Relaxed point defects in N2Be13C5 (C2)

Each is one defect in a periodic cell, named by the atoms that it adds and removes. Nearby atoms may have rearranged, and its site needn't be the most stable one. Unless it was free, the lattice is the bulk crystal's, which may come from another functional.

B in place of one C atom (BBe208C79N32, charge -1), relaxed in r2SCAN:
320
Lattice="8.5169 -8.5169 -0.0003 8.5169 8.5169 -0.0003 -2.1286 0 14.8725" pbc="T T T"
N 10.719 0 -0.001
N 12.775 2.056 -0.001
N 8.517 2.202 -0.001
N 10.573 4.259 -0.001
Be 5.211 -3.306 0.886
Be 7.565 -0.952 0.886
Be 0.986 0.988 0.914
Be 9.468 0.951 0.891
Be 3.271 3.268 0.909
Be 11.824 3.307 0.892
Be 5.199 5.199 0.908
Be 7.575 7.575 0.908
Be 7.328 -5.444 1.048
Be 9.55 -5.29 1.029
Be 7.462 -3.204 1.033
Be 9.702 -3.069 1.048
Be 3.073 -1.19 1.048
Be 5.314 -1.055 1.034
Be 13.828 -1.053 1.036
Be 3.224 1.03 1.029
Be 11.727 1.049 1.033
Be 5.447 1.185 1.048
Be 9.566 3.209 1.033
Be 7.465 5.31 1.035
Be 11.588 -1.193 1.054
Be 13.969 1.186 1.055
Be 7.324 3.071 1.054
Be 9.703 5.451 1.054
C 6.388 -2.129 2.032
B 2.129 2.129 2.007
C 10.647 2.129 2.032
C 6.388 6.388 2.035
N 4.257 -4.26 2.13
C 8.497 -4.238 2.086
N -0.023 -0.023 2.144
C 4.279 -0.02 2.086
N 8.519 0.002 2.13
C 12.776 0 2.088
N 4.282 4.282 2.144
C 8.518 4.258 2.088
N 6.386 -6.388 2.187
N 2.129 -2.131 2.187
N 10.647 -2.128 2.186
N 6.39 2.13 2.186
Be 7.461 -7.458 3.018
Be 5.322 -5.318 3.014
Be 3.199 -3.196 3.015
Be 11.717 -3.203 3.018
Be 1.059 -1.056 3.017
Be 9.577 -1.063 3.014
Be 7.454 1.06 3.014
Be 5.315 3.2 3.017
Be 9.589 -5.33 3.126
Be 5.32 -3.197 3.107
Be 7.445 -3.186 3.128
Be 5.331 -1.072 3.129
Be 7.456 -1.061 3.108
Be 13.846 -1.07 3.138
Be 1.066 1.066 3.105
Be 3.188 1.071 3.125
Be 9.578 1.061 3.108
Be 11.708 1.068 3.135
Be 3.194 3.194 3.103
Be 9.586 3.19 3.135
Be 11.715 3.197 3.109
Be 5.322 5.321 3.108
Be 7.447 5.329 3.137
Be 7.454 7.454 3.108
Be 7.461 -5.317 3.182
Be 9.576 -3.202 3.182
Be 3.2 -1.057 3.181
Be 11.714 -1.065 3.182
Be 5.316 1.059 3.182
Be 13.841 1.061 3.183
Be 7.453 3.197 3.181
Be 9.579 5.323 3.182
C 8.498 -6.397 4.211
C 6.376 -4.259 4.195
C 10.656 -4.24 4.211
C 4.258 -2.142 4.195
C 8.518 -2.117 4.195
C 12.775 -2.135 4.2
C 2.12 -0.019 4.21
C 6.401 0.001 4.195
C 10.637 -0.001 4.194
C 14.91 0 4.2
C 4.278 2.138 4.21
C 8.517 2.119 4.194
C 12.777 2.139 4.194
C 6.383 4.258 4.199
C 10.656 4.259 4.194
C 8.517 6.393 4.199
Be 7.453 -7.454 5.26
Be 5.32 -5.32 5.256
Be 7.447 -5.332 5.291
Be 9.584 -5.324 5.27
Be 3.198 -3.198 5.257
Be 5.32 -3.198 5.272
Be 7.451 -3.192 5.274
Be 9.591 -3.188 5.292
Be 11.713 -3.194 5.259
Be 1.064 -1.065 5.257
Be 3.185 -1.071 5.29
Be 5.326 -1.066 5.275
Be 7.457 -1.061 5.273
Be 9.579 -1.062 5.256
Be 11.708 -1.069 5.292
Be 13.843 -1.067 5.28
Be 1.059 1.059 5.267
Be 3.193 1.066 5.268
Be 5.33 1.073 5.291
Be 7.456 1.061 5.257
Be 9.578 1.06 5.273
Be 11.709 1.067 5.277
Be 13.845 1.068 5.294
Be 3.2 3.199 5.267
Be 5.324 3.195 5.257
Be 7.449 3.191 5.291
Be 9.585 3.191 5.278
Be 11.716 3.198 5.275
Be 5.319 5.319 5.275
Be 7.45 5.326 5.278
Be 9.585 5.327 5.293
Be 7.457 7.457 5.276
C 6.383 -6.388 6.364
C 4.259 -4.26 6.36
C 8.516 -4.257 6.358
C 2.13 -2.135 6.363
C 6.389 -2.13 6.356
C 10.647 -2.124 6.363
C -0.001 -0.002 6.362
C 4.261 -0.002 6.356
C 8.519 0 6.359
C 12.775 0.001 6.359
C 2.13 2.129 6.354
C 6.394 2.129 6.362
C 10.647 2.128 6.356
C 4.261 4.26 6.361
C 8.519 4.257 6.357
C 6.389 6.387 6.359
Be 7.452 -7.455 7.438
Be 5.321 -5.324 7.43
Be 7.452 -5.325 7.437
Be 9.584 -5.323 7.439
Be 3.194 -3.197 7.436
Be 5.321 -3.194 7.429
Be 7.453 -3.193 7.434
Be 9.584 -3.194 7.442
Be 11.712 -3.196 7.437
Be 1.063 -1.065 7.429
Be 3.195 -1.068 7.434
Be 5.325 -1.065 7.44
Be 7.453 -1.062 7.435
Be 9.581 -1.064 7.43
Be 11.711 -1.066 7.438
Be 13.842 -1.065 7.445
Be 1.063 1.065 7.426
Be 3.194 1.066 7.43
Be 5.327 1.064 7.44
Be 7.453 1.063 7.435
Be 9.58 1.064 7.43
Be 11.711 1.066 7.437
Be 13.842 1.065 7.444
Be 3.194 3.196 7.431
Be 5.322 3.194 7.429
Be 7.454 3.19 7.436
Be 9.584 3.193 7.443
Be 11.711 3.196 7.436
Be 5.321 5.323 7.43
Be 7.453 5.325 7.437
Be 9.585 5.321 7.442
Be 7.452 7.455 7.437
C 8.517 -6.388 8.517
C 6.387 -4.258 8.519
C 10.646 -4.259 8.516
C 4.259 -2.13 8.514
C 8.517 -2.129 8.518
C 12.776 -2.129 8.518
C 2.13 0 8.517
C 6.389 0 8.514
C 10.647 0.001 8.52
C 14.904 -0.001 8.517
C 4.259 2.129 8.517
C 8.519 2.129 8.514
C 12.774 2.129 8.519
C 6.389 4.259 8.519
C 10.646 4.256 8.515
C 8.517 6.387 8.519
Be 7.45 -7.456 9.617
Be 5.32 -5.326 9.594
Be 7.457 -5.327 9.583
Be 9.585 -5.32 9.616
Be 3.191 -3.198 9.613
Be 5.318 -3.189 9.578
Be 7.455 -3.191 9.595
Be 9.586 -3.199 9.6
Be 11.708 -3.197 9.616
Be 1.062 -1.068 9.593
Be 3.2 -1.07 9.579
Be 5.327 -1.062 9.614
Be 7.448 -1.06 9.594
Be 9.579 -1.067 9.594
Be 11.716 -1.07 9.584
Be 13.843 -1.062 9.619
Be 1.061 1.069 9.58
Be 3.197 1.067 9.593
Be 5.328 1.06 9.595
Be 7.451 1.062 9.612
Be 9.577 1.07 9.58
Be 11.713 1.068 9.596
Be 13.845 1.06 9.601
Be 3.19 3.198 9.597
Be 5.321 3.191 9.592
Be 7.458 3.188 9.58
Be 9.585 3.195 9.615
Be 11.706 3.198 9.596
Be 5.319 5.328 9.582
Be 7.456 5.325 9.595
Be 9.586 5.318 9.597
Be 7.449 7.457 9.599
C 6.39 -6.398 10.68
C 4.247 -4.257 10.674
C 8.527 -4.26 10.68
C 2.132 -2.141 10.674
C 6.387 -2.118 10.674
C 10.648 -2.139 10.679
C -0.009 0.001 10.679
C 4.271 -0.002 10.674
C 8.508 0.004 10.675
C 12.785 -0.001 10.681
C 2.128 2.139 10.679
C 6.392 2.119 10.675
C 10.643 2.139 10.677
C 4.25 4.259 10.679
C 8.527 4.254 10.676
C 6.387 6.397 10.68
Be 5.316 -5.325 11.734
Be 7.447 -5.317 11.694
Be 5.326 -3.196 11.687
Be 7.455 -3.186 11.734
Be 1.063 -1.073 11.734
Be 3.192 -1.063 11.687
Be 9.575 -1.068 11.736
Be 11.708 -1.061 11.693
Be 1.071 1.059 11.693
Be 3.202 1.067 11.733
Be 9.585 1.062 11.689
Be 11.715 1.071 11.737
Be 5.32 3.187 11.735
Be 7.45 3.196 11.689
Be 5.327 5.319 11.692
Be 7.46 5.326 11.737
Be 9.584 -3.196 11.767
Be 7.451 -1.06 11.759
Be 5.329 1.062 11.759
Be 13.842 1.063 11.768
Be 3.193 3.195 11.766
Be 11.706 3.196 11.76
Be 9.585 5.318 11.76
Be 7.452 7.454 11.767
Be 7.448 -7.457 11.862
Be 9.587 -5.319 11.861
Be 3.19 -3.198 11.852
Be 11.707 -3.199 11.859
Be 5.328 -1.06 11.852
Be 13.846 -1.06 11.861
Be 7.449 1.061 11.854
Be 9.586 3.197 11.855
N 8.517 -6.388 12.685
N 10.648 -4.258 12.741
N 4.259 -2.129 12.677
N 12.776 -2.13 12.689
N 6.389 0.001 12.735
N 14.905 -0.001 12.741
N 8.517 2.129 12.685
N 10.646 4.257 12.735
C 6.38 -4.251 12.775
C 8.514 -2.12 12.831
C 2.138 -0.008 12.774
C 10.645 0.002 12.783
C 4.269 2.126 12.83
C 12.766 2.132 12.831
C 6.39 4.256 12.782
C 8.521 6.378 12.83
Be 7.572 -5.442 13.822
Be 5.332 -5.306 13.832
Be 7.436 -3.202 13.831
Be 5.196 -3.067 13.814
Be 3.322 -1.192 13.814
Be 11.834 -1.188 13.821
Be 1.082 -1.057 13.831
Be 9.597 -1.052 13.837
Be 3.186 1.048 13.831
Be 11.699 1.049 13.838
Be 0.946 1.183 13.821
Be 9.458 1.188 13.818
Be 7.576 3.07 13.818
Be 5.336 3.208 13.837
Be 7.438 5.311 13.838
Be 5.201 5.446 13.821
Be 9.684 -3.315 13.989
Be 7.338 -0.952 13.975
Be 5.437 0.949 13.975
Be 13.961 0.962 13.989
Be 3.074 3.296 13.988
Be 11.598 3.309 13.975
Be 9.698 5.209 13.975
Be 7.351 7.573 13.99
N 6.356 -6.297 14.844
N 8.426 -4.226 14.843
N 0.092 -0.032 14.844
N 2.162 2.039 14.844
N 4.324 -4.252 14.865
N 6.382 -2.194 14.865
N 2.136 -2.064 14.865
N 10.646 -2.056 14.87
N 4.194 -0.006 14.865
N 12.702 0 14.87
N 4.332 4.258 14.87
N 6.388 6.314 14.87
